Relaxed structures: Fm-3m TaC(100) on Fm-3m Ni(100)

5 cells of TaC(100) on 8 of Ni(100), with [031] along [001]; the film is strained by −1.5% and −1.5% in the plane and +0.6% along its normal. The learned potential PET-MAD placed the film on the substrate, for up to three pairs of terminations. DFT then relaxed up to 6 Å on each side of the interface, with the rest of the substrate held and the rest of the film rigid, and the same atoms of each slab alone.

The interface (30 C, 56 Ni and 30 Ta atoms), relaxed in r2SCAN+rVV10:
116
Lattice="4.9059 4.9059 0 -4.9059 4.9059 0 0 0 38.4" pbc="T T F"
Ni 0 0 7.331
Ni -2.453 2.453 7.331
Ni 0 2.453 7.331
Ni 2.453 2.453 7.331
Ni -2.453 4.906 7.331
Ni 0 4.906 7.331
Ni 2.453 4.906 7.331
Ni 0 7.359 7.331
Ni -1.226 1.226 9.065
Ni 1.226 1.226 9.065
Ni -3.679 3.679 9.065
Ni -1.227 3.679 9.065
Ni 1.226 3.679 9.065
Ni 3.679 3.679 9.065
Ni -1.227 6.132 9.065
Ni 1.226 6.132 9.065
Ni 0 0 10.8
Ni -2.453 2.453 10.8
Ni 0 2.453 10.8
Ni 2.453 2.453 10.8
Ni -2.453 4.906 10.8
Ni 0 4.906 10.8
Ni 2.453 4.906 10.8
Ni 0 7.359 10.8
Ni -1.226 1.226 12.534
Ni 1.226 1.226 12.534
Ni -3.679 3.679 12.534
Ni -1.227 3.679 12.534
Ni 1.226 3.679 12.534
Ni 3.679 3.679 12.534
Ni -1.227 6.132 12.534
Ni 1.226 6.132 12.534
Ni 0.019 2.466 14.268
Ni 2.461 2.463 14.281
Ni -2.474 4.93 14.264
Ni 0.002 4.914 14.258
Ni 2.466 4.889 14.273
Ni -0.022 7.341 14.272
Ni 2.446 7.344 14.274
Ni 0.004 9.798 14.252
Ni -1.166 1.169 15.93
Ni -1.225 3.745 15.902
Ni 1.16 8.585 15.949
Ni 1.247 1.262 16.021
Ni 1.275 3.699 16.034
Ni 1.182 6.062 15.985
Ni -1.255 6.151 16.059
Ni -1.218 8.559 16.079
Ni -2.442 2.449 17.376
Ni -0.096 2.494 17.61
Ni -2.51 4.798 17.731
Ni -0.069 4.842 17.791
Ni -4.825 4.926 17.808
Ni 2.594 5.053 17.852
Ni 0.104 7.238 17.881
Ni 2.397 2.509 17.951
C -3.625 4.657 19.634
C -0.643 3.646 19.657
Ta -2.645 2.68 19.842
C 3.207 5.6 19.761
C 0.296 6.616 19.781
Ta 0.306 1.672 19.908
C 2.264 2.654 19.87
Ta 1.273 4.603 19.942
Ta -1.625 5.632 19.905
Ta -0.723 8.571 19.906
C -2.646 2.675 22.025
C 0.296 1.687 22.061
Ta 2.254 2.663 22.098
Ta -0.694 3.648 22.084
Ta -3.62 4.626 22.066
C 1.278 4.634 22.076
C -1.659 5.614 22.059
Ta 3.239 5.63 22.08
Ta 0.312 6.606 22.076
C -0.684 8.562 22.062
Ta 0.297 1.688 24.285
Ta -2.644 2.673 24.279
C 2.261 2.672 24.31
C -0.683 3.653 24.293
C -3.626 4.634 24.29
Ta 1.278 4.636 24.288
Ta -1.665 5.615 24.288
C 3.241 5.615 24.298
C 0.297 6.599 24.3
Ta -0.682 8.559 24.29
C 0.298 1.69 26.523
C -2.646 2.672 26.523
Ta 2.26 2.672 26.523
Ta -0.683 3.653 26.523
Ta -3.627 4.634 26.523
C 1.279 4.634 26.523
C -1.665 5.615 26.523
Ta 3.241 5.615 26.523
Ta 0.298 6.596 26.523
C -0.683 8.559 26.523
Ta 0.298 1.691 28.703
Ta -2.646 2.673 28.703
Ta 1.279 4.635 28.703
Ta -1.664 5.616 28.703
Ta -0.683 8.56 28.703
C 2.26 2.672 28.781
C -0.683 3.653 28.781
C -3.627 4.634 28.781
C 3.242 5.615 28.781
C 0.298 6.596 28.781
Ta 2.264 2.676 30.849
Ta -0.679 3.657 30.849
Ta -3.623 4.638 30.849
Ta 3.245 5.619 30.849
Ta 0.302 6.601 30.849
C 0.302 1.694 31.086
C -2.641 2.675 31.086
C 1.283 4.637 31.086
C -1.66 5.618 31.086
C -0.679 8.562 31.086

The strained slab of Fm-3m TaC(100) alone (30 C and 30 Ta atoms), relaxed in r2SCAN+rVV10:
60
Lattice="4.9059 4.9059 0 -4.9059 4.9059 0 0 0 25.6" pbc="T T F"
C 2.232 2.625 7.162
C -0.711 3.607 7.162
C -3.655 4.588 7.162
C 3.213 5.569 7.162
C 0.27 6.55 7.162
Ta 0.27 1.644 7.354
Ta 1.251 4.588 7.354
Ta -1.692 5.569 7.354
Ta 2.232 7.531 7.354
Ta -0.711 8.512 7.354
C 0.27 1.644 9.422
C 1.251 4.588 9.422
C -1.692 5.569 9.422
C 2.232 7.532 9.422
C -0.711 8.513 9.422
Ta 2.232 2.626 9.503
Ta -0.711 3.607 9.503
Ta -3.655 4.588 9.503
Ta 3.214 5.569 9.503
Ta 0.27 6.55 9.503
Ta 0.27 1.645 11.653
C 2.233 2.627 11.713
C -0.711 3.608 11.713
C -3.654 4.589 11.713
Ta 1.251 4.589 11.654
Ta -1.692 5.57 11.654
C 3.214 5.57 11.713
C 0.27 6.551 11.713
Ta 2.232 7.532 11.654
Ta -0.711 8.514 11.653
C 0.27 1.644 13.917
Ta 2.232 2.626 13.917
Ta -0.711 3.607 13.917
Ta -3.655 4.588 13.917
C 1.251 4.588 13.917
C -1.692 5.569 13.917
Ta 3.214 5.569 13.917
Ta 0.27 6.55 13.917
C 2.232 7.532 13.917
C -0.711 8.513 13.917
Ta 0.27 1.645 16.096
Ta 1.252 4.589 16.096
Ta -1.692 5.57 16.096
Ta 2.233 7.532 16.096
Ta -0.711 8.514 16.096
C 2.233 2.626 16.175
C -0.711 3.607 16.175
C -3.654 4.588 16.175
C 3.214 5.569 16.175
C 0.271 6.55 16.175
Ta 2.237 2.63 18.243
Ta -0.707 3.611 18.243
Ta -3.65 4.592 18.243
Ta 3.218 5.573 18.243
Ta 0.274 6.554 18.243
C 0.274 1.647 18.48
C 1.256 4.591 18.48
C -1.688 5.572 18.48
C 2.237 7.535 18.48
C -0.707 8.516 18.48
